Relaxed structures: I4/mmm In(001) on I-42m NiSi3P4(100)

10 cells of In(001) on 2 of NiSi3P4(100), with [3-10] along [010]; the film is strained by −1.1% and −1.4% in the plane and +3.1% along its normal. The learned potential PET-MAD placed the film on the substrate, for up to three pairs of terminations. DFT then relaxed up to 6 Å on each side of the interface, with the rest of the substrate held and the rest of the film rigid, and the same atoms of each slab alone.

The interface (In50Ni18P72Si54), relaxed in r2SCAN+rVV10:
194
Lattice="10.3096 0 0 0 10.3379 0 0 0 48" pbc="T T F"
P 1.704 4.576 6.766
P 6.859 4.576 6.766
P 3.296 6.228 6.829
P 8.451 6.228 6.829
Si 2.792 2.784 7.822
Si 7.947 2.784 7.822
Si 5.099 5.339 8.098
Si 10.254 5.339 8.098
Si 2.261 7.88 8.168
Si 7.415 7.88 8.168
Ni 0.871 9.695 8.498
Ni 6.026 9.695 8.498
P 1.3 1.422 9.057
P 6.455 1.422 9.057
P 4.037 9.041 9.157
P 9.192 9.041 9.157
P 3.863 3.975 9.431
P 9.018 3.975 9.431
P 1.308 6.384 9.579
P 6.463 6.384 9.579
Si 2.551 10.32 10.344
Si 7.705 10.32 10.344
Si 5.148 2.533 10.555
Si 10.303 2.533 10.555
Ni 2.603 5.135 10.745
Ni 7.757 5.135 10.745
Si 0.029 7.822 10.665
Si 5.184 7.822 10.665
P 3.869 1.187 11.871
P 9.023 1.187 11.871
P 1.305 3.881 11.855
P 6.46 3.881 11.855
P 3.838 6.439 11.875
P 8.993 6.439 11.875
P 1.314 9.171 11.923
P 6.469 9.171 11.923
Ni 0 0 13.163
Ni 5.155 0 13.163
Si 2.577 2.584 13.163
Si 7.732 2.584 13.163
Si 0 5.169 13.163
Si 5.155 5.169 13.163
Si 2.577 7.753 13.163
Si 7.732 7.753 13.163
P 1.245 1.228 14.408
P 6.4 1.228 14.408
P 3.91 9.11 14.408
P 9.064 9.11 14.408
P 3.823 3.942 14.495
P 8.977 3.942 14.495
P 1.332 6.396 14.495
P 6.487 6.396 14.495
Si 2.577 0 15.74
Si 7.732 0 15.74
Si 0 2.584 15.74
Si 5.155 2.584 15.74
Ni 2.577 5.169 15.74
Ni 7.732 5.169 15.74
Si 0 7.753 15.74
Si 5.155 7.753 15.74
P 1.332 3.942 16.985
P 6.487 3.942 16.985
P 3.823 6.396 16.985
P 8.977 6.396 16.985
P 3.91 1.228 17.072
P 9.064 1.228 17.072
P 1.245 9.11 17.072
P 6.4 9.11 17.072
Ni 0 0 18.318
Ni 5.155 0 18.318
Si 2.577 2.584 18.318
Si 7.732 2.584 18.318
Si 0 5.169 18.318
Si 5.155 5.169 18.318
Si 2.577 7.753 18.318
Si 7.732 7.753 18.318
P 1.245 1.228 19.563
P 6.4 1.228 19.563
P 3.823 3.942 19.65
P 8.977 3.942 19.65
P 1.332 6.396 19.65
P 6.487 6.396 19.65
P 3.91 9.11 19.563
P 9.064 9.11 19.563
Si 2.577 0 20.895
Si 7.732 0 20.895
Si 0 2.584 20.895
Si 5.155 2.584 20.895
Ni 2.577 5.169 20.895
Ni 7.732 5.169 20.895
Si 0 7.753 20.895
Si 5.155 7.753 20.895
P 1.332 3.942 22.14
P 6.487 3.942 22.14
P 3.823 6.396 22.14
P 8.977 6.396 22.14
P 3.91 1.228 22.227
P 9.064 1.228 22.227
P 1.245 9.11 22.227
P 6.4 9.11 22.227
Ni 0 0 23.472
Ni 5.155 0 23.472
Si 2.577 2.584 23.472
Si 7.732 2.584 23.472
Si 0 5.169 23.472
Si 5.155 5.169 23.472
Si 2.577 7.753 23.472
Si 7.732 7.753 23.472
P 1.247 1.24 24.698
P 3.906 9.097 24.701
P 6.431 1.192 24.753
P 3.839 3.898 24.808
P 8.955 3.949 24.786
P 1.308 6.447 24.812
P 6.504 6.394 24.785
P 9.03 9.146 24.752
Si 10.307 2.622 26.002
Ni 2.578 5.174 25.967
Ni 7.735 5.178 26.037
Si 5.144 7.708 26.009
Si 2.574 10.337 26.024
Si 5.167 2.523 26.076
Si 10.285 7.822 26.088
Si 7.729 10.335 26.198
P 1.321 3.982 27.207
P 3.826 6.35 27.232
P 6.479 3.944 27.255
P 8.976 6.408 27.283
P 3.899 1.146 27.429
P 1.244 9.207 27.439
P 9.19 1.297 27.471
P 6.273 9.028 27.469
Si 2.221 2.332 28.483
Si 2.909 8.013 28.491
Si 7.695 2.611 28.641
Si 5.075 5.062 28.637
Si 0.091 5.26 28.623
Ni 0.609 0.594 28.747
Si 7.758 7.744 28.685
Ni 4.535 9.736 28.707
P 3.729 3.609 29.814
P 1.411 6.711 29.814
P 9.05 3.921 29.924
In 6.382 0.737 30.019
P 6.421 6.366 29.958
In 9.075 9.622 30.141
In 2.614 0.043 30.453
In 0.211 1.963 30.898
In 4.937 8.326 30.874
In 2.673 5.242 31.538
In 4.743 2.156 31.843
In 9.964 7.479 31.765
In 7.896 5.246 31.929
In 7.685 0.366 32.653
In 2.202 8.843 32.92
In 1.135 3.325 33.243
In 5.183 9.438 33.723
In 5.756 4.086 33.839
In 4.171 6.592 33.755
In 7.605 7.596 33.942
In 3.035 1.263 34.137
In 8.672 2.779 34.114
In 0.933 6.233 34.151
In 10.137 10.004 34.364
In 8.143 0.74 36.556
In 0.927 1.774 36.556
In 4.02 2.808 36.556
In 7.112 3.841 36.556
In 10.205 4.875 36.556
In 2.989 5.909 36.556
In 6.082 6.943 36.556
In 9.174 7.977 36.556
In 1.958 9.01 36.556
In 5.051 10.044 36.556
In 2.989 0.733 38.944
In 6.082 1.766 38.944
In 9.175 2.8 38.944
In 1.958 3.834 38.944
In 5.051 4.868 38.944
In 8.144 5.902 38.944
In 0.927 6.935 38.944
In 4.02 7.969 38.944
In 7.113 9.003 38.944
In 10.206 10.037 38.944
In 8.145 0.738 41.348
In 0.928 1.772 41.348
In 4.021 2.806 41.348
In 7.114 3.84 41.348
In 10.207 4.873 41.348
In 2.99 5.907 41.348
In 6.083 6.941 41.348
In 9.176 7.975 41.348
In 1.959 9.009 41.348
In 5.052 10.042 41.348

The strained slab of I4/mmm In(001) alone (In50), relaxed in r2SCAN+rVV10:
50
Lattice="10.3096 0 0 0 10.3379 0 0 0 23.04" pbc="T T F"
In 8.001 0.689 6.784
In 0.784 1.722 6.784
In 3.877 2.756 6.784
In 6.97 3.79 6.784
In 10.063 4.824 6.784
In 2.846 5.857 6.784
In 5.939 6.891 6.784
In 9.031 7.925 6.784
In 1.815 8.959 6.784
In 4.908 9.993 6.784
In 2.845 0.688 9.183
In 5.938 1.721 9.183
In 9.031 2.755 9.183
In 1.815 3.789 9.183
In 4.907 4.823 9.183
In 8 5.857 9.183
In 0.783 6.89 9.183
In 3.876 7.924 9.183
In 6.969 8.958 9.183
In 10.062 9.992 9.183
In 8.001 0.689 11.519
In 0.784 1.722 11.519
In 3.877 2.756 11.519
In 6.97 3.79 11.519
In 10.062 4.824 11.519
In 2.846 5.858 11.519
In 5.939 6.891 11.519
In 9.031 7.925 11.519
In 1.815 8.959 11.519
In 4.908 9.993 11.519
In 2.846 0.681 13.908
In 5.939 1.715 13.908
In 9.032 2.749 13.908
In 1.815 3.783 13.908
In 4.908 4.816 13.908
In 8.001 5.85 13.908
In 0.785 6.884 13.908
In 3.877 7.918 13.908
In 6.97 8.952 13.908
In 10.063 9.986 13.908
In 8.002 0.687 16.311
In 0.785 1.721 16.311
In 3.878 2.755 16.311
In 6.971 3.788 16.311
In 10.064 4.822 16.311
In 2.847 5.856 16.311
In 5.94 6.89 16.311
In 9.033 7.924 16.311
In 1.816 8.957 16.311
In 4.909 9.991 16.311

The interface (In50Ni18P72Si54), relaxed in r2SCAN+rVV10:
194
Lattice="10.3096 0 0 0 10.3379 0 0 0 48" pbc="T T F"
P 4.309 2.112 6.899
P 9.464 2.112 6.899
P 0.665 3.817 6.877
P 5.82 3.817 6.877
Si 2.992 7.216 7.83
Si 8.147 7.216 7.83
Si 2.526 2.878 8.055
Si 7.68 2.878 8.055
Si 4.815 5.405 8.254
Si 9.97 5.405 8.254
Ni 4.633 0.559 8.392
Ni 9.788 0.559 8.392
P 1.307 1.265 9.194
P 6.462 1.265 9.194
P 3.951 8.951 9.169
P 9.106 8.951 9.169
P 1.39 6.361 9.38
P 6.545 6.361 9.38
P 3.64 4.067 9.655
P 8.795 4.067 9.655
Si 5.049 2.52 10.53
Si 10.204 2.52 10.53
Si 2.655 10.29 10.486
Si 7.809 10.29 10.486
Si 0.144 7.797 10.584
Si 5.299 7.797 10.584
Ni 2.431 5.259 10.945
Ni 7.586 5.259 10.945
P 3.894 1.187 11.935
P 9.049 1.187 11.935
P 1.215 3.823 11.903
P 6.37 3.823 11.903
P 3.898 6.489 11.882
P 9.053 6.489 11.882
P 1.304 9.158 11.947
P 6.459 9.158 11.947
Ni 0 0 13.193
Ni 5.155 0 13.193
Si 2.577 2.584 13.193
Si 7.732 2.584 13.193
Si 0 5.169 13.193
Si 5.155 5.169 13.193
Si 2.577 7.753 13.193
Si 7.732 7.753 13.193
P 1.245 1.228 14.439
P 6.4 1.228 14.439
P 3.91 9.11 14.439
P 9.064 9.11 14.439
P 3.823 3.942 14.526
P 8.977 3.942 14.526
P 1.332 6.396 14.526
P 6.487 6.396 14.526
Si 2.577 0 15.771
Si 7.732 0 15.771
Si 0 2.584 15.771
Si 5.155 2.584 15.771
Ni 2.577 5.169 15.771
Ni 7.732 5.169 15.771
Si 0 7.753 15.771
Si 5.155 7.753 15.771
P 1.332 3.942 17.016
P 6.487 3.942 17.016
P 3.823 6.396 17.016
P 8.977 6.396 17.016
P 3.91 1.228 17.103
P 9.064 1.228 17.103
P 1.245 9.11 17.103
P 6.4 9.11 17.103
Ni 0 0 18.348
Ni 5.155 0 18.348
Si 2.577 2.584 18.348
Si 7.732 2.584 18.348
Si 0 5.169 18.348
Si 5.155 5.169 18.348
Si 2.577 7.753 18.348
Si 7.732 7.753 18.348
P 1.245 1.228 19.593
P 6.4 1.228 19.593
P 3.91 9.11 19.593
P 9.064 9.11 19.593
P 3.823 3.942 19.68
P 8.977 3.942 19.68
P 1.332 6.396 19.68
P 6.487 6.396 19.68
Si 2.577 0 20.926
Si 7.732 0 20.926
Si 0 2.584 20.926
Si 5.155 2.584 20.926
Ni 2.577 5.169 20.926
Ni 7.732 5.169 20.926
Si 0 7.753 20.926
Si 5.155 7.753 20.926
P 1.332 3.942 22.171
P 6.487 3.942 22.171
P 3.823 6.396 22.171
P 8.977 6.396 22.171
P 3.91 1.228 22.258
P 9.064 1.228 22.258
P 1.245 9.11 22.258
P 6.4 9.11 22.258
Ni 0 0 23.503
Ni 5.155 0 23.503
Si 2.577 2.584 23.503
Si 7.732 2.584 23.503
Si 0 5.169 23.503
Si 5.155 5.169 23.503
Si 2.577 7.753 23.503
Si 7.732 7.753 23.503
P 1.256 1.208 24.74
P 6.408 1.215 24.736
P 8.963 3.925 24.846
P 3.79 3.953 24.849
P 1.374 6.392 24.81
P 6.506 6.4 24.819
P 3.907 9.112 24.778
P 9.08 9.102 24.78
Si 5.112 2.547 26.039
Si 10.281 2.522 26.064
Ni 2.585 5.208 26.108
Ni 7.743 5.19 26.072
Si 0.112 7.744 26.086
Si 5.195 7.733 26.09
Si 2.528 10.316 26.129
Si 7.701 10.322 26.105
P 1.253 3.936 27.236
P 6.383 3.959 27.212
P 9.054 6.437 27.258
P 3.895 1.19 27.448
P 3.822 6.498 27.361
P 9.037 1.173 27.482
P 6.445 9.054 27.487
P 1.303 9.055 27.566
Si 7.549 2.583 28.547
Si 2.393 2.519 28.563
Si 8.367 8.201 28.561
Si 10.264 5.11 28.676
Si 5.145 5.198 28.657
Si 3.337 8.378 28.676
Ni 9.975 9.944 28.841
Ni 4.941 10.071 28.78
P 1.105 1.137 29.835
P 6.351 1.205 29.826
P 3.59 3.989 29.818
P 8.651 4.039 29.847
In 7.119 6.267 30.11
In 1.529 5.277 30.809
In 3.266 0.279 30.939
In 10.08 8.148 30.925
In 8.422 0.271 31.099
In 5.73 8.732 31.104
In 2.8 7.713 31.325
In 5.026 2.666 31.499
In 0 2.814 31.579
In 6.513 5.033 32.654
In 8.59 7.038 33.446
In 2.713 1.904 33.793
In 1.574 4.816 33.824
In 3.92 9.408 33.799
In 7.036 9.714 33.849
In 9.962 0.702 33.916
In 4.326 6.396 33.906
In 1.068 8.102 33.997
In 8.877 3.812 34.158
In 5.885 2.465 34.289
In 4.802 0.539 36.405
In 7.895 1.573 36.405
In 0.678 2.607 36.405
In 3.771 3.641 36.405
In 6.864 4.674 36.405
In 9.957 5.708 36.405
In 2.74 6.742 36.405
In 5.833 7.776 36.405
In 8.926 8.81 36.405
In 1.709 9.843 36.405
In 9.958 0.532 38.794
In 2.741 1.566 38.794
In 5.834 2.599 38.794
In 8.927 3.633 38.794
In 1.71 4.667 38.794
In 4.803 5.701 38.794
In 7.896 6.735 38.794
In 0.679 7.768 38.794
In 3.772 8.802 38.794
In 6.865 9.836 38.794
In 4.803 0.537 41.198
In 7.896 1.571 41.198
In 0.679 2.605 41.198
In 3.772 3.639 41.198
In 6.865 4.673 41.198
In 9.958 5.706 41.198
In 2.741 6.74 41.198
In 5.834 7.774 41.198
In 8.927 8.808 41.198
In 1.71 9.842 41.198
